Relaxed surfaces of CaIn2Se4 (Pnma)

Miller indices refer to the conventional cell with roughly a = 12.1 Å, b = 4.0 Å, c = 14.2 Å. A slab's termination, or an adsorbate's site, needn't be the most stable one. Unless it was free, the lattice is the bulk crystal's, which may come from another functional.

A (100) slab (4 Ca, 8 In and 16 Se atoms), relaxed in r2SCAN+rVV10 with the first 10 atoms held:
28
Lattice="3.9906 0 0 0 14.1451 0 0 0 27.0294" pbc="T T F"
In 0.998 1.373 11.5
Se 0.998 6.02 11.637
Se 2.993 13.63 11.999
Se 2.993 9.493 12.971
Ca 0.998 11.805 13.425
Ca 2.993 4.732 13.605
Se 0.998 2.421 14.058
Se 0.998 6.558 15.031
Se 2.993 13.092 15.392
In 2.993 8.446 15.53
Se 0.998 4.685 7.971
Ca 2.993 2.594 8.235
Se 0.998 0.487 8.719
Se 2.993 8.215 9.235
Se 0.998 11.076 9.511
In 2.993 12.748 9.555
In 2.993 5.66 9.652
Se 2.993 3.087 11.026
In 0.998 8.649 11.037
In 2.993 1.576 15.993
Se 0.998 10.16 16.004
In 0.998 12.733 17.377
Se 2.993 4.003 17.519
In 0.998 5.675 17.474
Se 0.998 1.142 17.794
Se 2.993 7.56 18.311
Ca 0.998 9.667 18.794
Se 2.993 11.758 19.058

A (110) slab (12 Ca, 24 In and 48 Se atoms), relaxed in r2SCAN+rVV10 with the first 32 atoms held:
84
Lattice="12.826 0 0 0 14.1451 0 0 0 26.7357" pbc="T T F"
Se 2.69 4.652 11.303
Ca 9.534 4.732 11.444
Ca 3.292 9.413 11.5
Se 10.136 9.493 11.641
Se 11.06 13.63 11.943
Se 4.991 1.053 12.056
In 5.121 5.699 12.098
In 5.359 12.583 12.176
Se 12.056 3.098 12.269
Se 6.562 10.171 12.57
In 0.433 5.511 12.663
In 0.671 12.772 12.741
Se 0.801 8.125 12.784
Se 7.558 6.558 12.896
Se 8.482 2.421 13.199
Ca 2.5 2.341 13.34
Ca 9.084 11.805 13.396
Se 3.102 11.724 13.537
Se 4.027 7.588 13.84
In 10.913 1.373 13.995
Se 10.783 6.02 13.952
In 11.151 8.634 14.073
Se 5.022 3.974 14.166
Se 12.354 11.047 14.466
In 6.225 1.562 14.559
In 6.463 8.446 14.637
Se 6.593 13.092 14.68
Se 0.524 0.515 14.792
Se 1.449 4.652 15.095
Ca 8.292 4.732 15.236
Ca 2.05 9.413 15.292
Se 8.894 9.493 15.433
Se 4.133 4.66 7.435
Se 0.599 3.451 7.967
Ca 10.824 4.731 7.997
Se 12.42 13.723 8.045
Se 6.261 0.796 8.219
Se 8.112 10.453 8.422
In 6.176 5.737 8.56
Se 8.622 6.57 8.677
In 2.004 5.501 8.846
Se 1.734 8.08 8.85
In 6.549 12.462 8.858
In 1.736 12.895 9.241
Se 9.768 2.479 9.306
Ca 4.089 2.429 9.514
Se 4.132 11.697 9.664
Ca 10.533 11.936 9.713
In 12.296 1.712 9.82
Se 5.257 7.676 10.067
Se 11.792 5.987 10.305
In 12.488 8.449 10.435
In 7.533 1.498 10.541
Se 6.449 3.954 10.499
In 7.717 8.678 10.517
Se 0.636 11.008 10.646
Se 1.792 0.803 10.855
Se 7.947 13.108 11.051
Se 3.638 1.038 15.685
Se 9.793 13.342 15.881
Se 10.948 3.137 16.09
In 3.868 5.467 16.219
Se 5.136 10.191 16.237
In 4.051 12.647 16.194
In 11.923 5.696 16.301
Se 12.619 8.158 16.43
Se 6.328 6.469 16.668
In 12.114 12.433 16.915
Ca 1.052 2.209 17.023
Se 7.452 2.448 17.072
Ca 7.495 11.716 17.222
Se 1.816 11.666 17.43
In 9.848 1.25 17.494
In 5.035 1.683 17.877
Se 9.851 6.065 17.886
In 9.581 8.644 17.889
Se 2.962 7.575 18.059
In 5.408 8.409 18.175
Se 3.472 3.692 18.314
Se 5.324 13.35 18.517
Se 11.99 0.422 18.691
Ca 0.76 9.414 18.739
Se 10.986 10.694 18.768
Se 7.451 9.485 19.3

A (111) slab (12 Ca, 24 In and 48 Se atoms), relaxed in r2SCAN+rVV10 with the first 36 atoms held:
84
Lattice="12.826 0 0 1.2416 14.6447 0 0 0 25.9459" pbc="T T F"
Se 1.766 0.62 10.819
Se 2.043 8.49 10.85
In 7.467 1.691 10.865
Se 6.264 4.123 11.109
Se 7.804 10.522 11.173
Se 12.025 6.154 11.433
In 6.601 12.954 11.418
Se 12.302 14.025 11.464
Se 5.268 7.698 11.73
Se 4.991 0.866 11.978
In 1.913 12.99 12.012
Se 2.69 4.537 12.183
In 12.393 8.648 12.226
Ca 9.534 4.578 12.34
Ca 10.326 11.886 12.394
Se 4.344 11.772 12.509
Se 12.056 2.786 12.714
In 7.705 8.32 12.723
In 5.121 5.343 13.223
Se 13.596 10.876 13.232
Se 8.482 1.891 13.437
Ca 2.5 1.777 13.552
Ca 3.292 9.085 13.606
In 0.433 5.014 13.719
Se 10.136 9.126 13.763
In 10.913 0.673 13.934
Se 7.835 12.797 13.968
Se 7.558 5.965 14.216
In 6.225 0.709 14.528
Se 0.801 7.508 14.513
Se 1.766 14.282 14.482
Se 5.022 3.141 14.773
Se 6.562 9.539 14.836
Se 10.783 5.172 15.096
In 5.359 11.972 15.081
Se 11.06 13.043 15.127
Se 9.174 11.753 7.278
Se 13.221 7.184 7.618
Se 12.288 0.32 7.728
Se 6.035 8.798 7.863
In 7.73 13.734 8.192
Se 6.25 1.621 8.307
Se 4.052 5.423 8.339
In 2.867 13.888 8.595
Se 0.805 3.695 8.81
Ca 11.168 5.389 8.84
In 8.314 9.645 8.779
Se 5.324 12.743 8.77
In 13.282 9.31 8.931
Ca 11.677 12.848 8.883
Se 1.884 11.572 9.31
In 6.117 6.575 9.4
In 1.859 5.983 9.724
Ca 3.897 2.872 9.814
Se 9.744 2.972 9.779
Se 8.701 7.043 9.881
Ca 4.525 10.119 9.96
In 12.159 1.829 10.077
Se 11.115 10.104 10.051
Se 9.17 13.741 10.469
Se 4.897 14.566 15.476
Se 1.711 3.558 15.895
In 13.493 11.834 15.869
Ca 8.301 3.543 15.986
Se 4.125 6.619 16.065
Ca 8.929 10.791 16.132
In 10.967 7.68 16.222
Se 3.082 10.691 16.167
In 6.709 7.088 16.546
Se 10.942 2.09 16.636
In 12.371 4.352 17.015
Ca 1.149 0.815 17.063
Ca 1.658 8.273 17.106
Se 12.021 9.968 17.136
Se 7.502 0.919 17.176
In 4.512 4.018 17.166
In 11.201 14.42 17.351
Se 8.774 8.239 17.607
Se 6.576 12.041 17.639
In 6.337 14.573 17.753
Se 6.791 4.864 18.083
Se 13.364 13.342 18.218
Se 12.431 6.478 18.328
Se 3.652 1.91 18.668

A (101) slab (8 Ca, 16 In and 32 Se atoms), relaxed in r2SCAN+rVV10 with the first 30 atoms held:
56
Lattice="3.9906 0 0 0 18.6726 0 0 0 34.121" pbc="T T F"
In 0.998 1.714 12.329
In 2.993 16.958 12.558
Ca 0.998 13.04 13.156
Se 2.993 10.726 13.267
Se 0.998 4.178 13.583
Se 2.993 0.609 13.94
In 0.998 8.97 14.122
Se 0.998 16.01 14.1
Se 2.993 7.305 14.832
In 2.993 4.651 15.448
Se 2.993 13.349 15.487
Ca 0.998 0.158 16.212
In 0.998 15.009 16.634
Se 0.998 9.846 16.744
Se 2.993 2.418 16.862
Se 0.998 5.54 17.259
Se 2.993 16.783 17.377
In 2.993 11.621 17.487
Ca 2.993 7.8 17.909
Se 0.998 13.281 18.634
In 0.998 3.306 18.673
Se 0.998 0.653 19.289
Se 2.993 10.62 20.021
In 2.993 17.66 19.999
Se 0.998 7.348 20.181
Se 2.993 3.779 20.538
Se 0.998 15.904 20.854
Ca 2.993 13.59 20.965
In 0.998 9.671 21.563
In 2.993 6.243 21.792
Se 0.998 1.285 7.456
Se 0.998 15.716 7.771
In 2.993 2.958 8.293
Ca 2.993 17.773 8.577
Se 0.998 4.9 8.677
Se 0.998 11.303 9.557
In 0.998 13.999 9.559
In 2.993 9.908 10.776
Se 2.993 2.63 10.895
Ca 2.993 5.509 10.92
Se 0.998 17.938 10.938
Se 0.998 8.047 11.327
Se 2.993 14.35 11.338
Se 0.998 12.28 22.783
Se 2.993 18.583 22.794
Ca 0.998 2.448 23.201
Se 0.998 5.327 23.226
Se 2.993 8.691 23.183
In 0.998 16.722 23.345
In 2.993 12.631 24.562
Se 2.993 15.327 24.564
Se 2.993 3.057 25.444
Ca 0.998 8.857 25.544
In 0.998 4.999 25.828
Se 2.993 10.914 26.35
Se 2.993 6.672 26.665
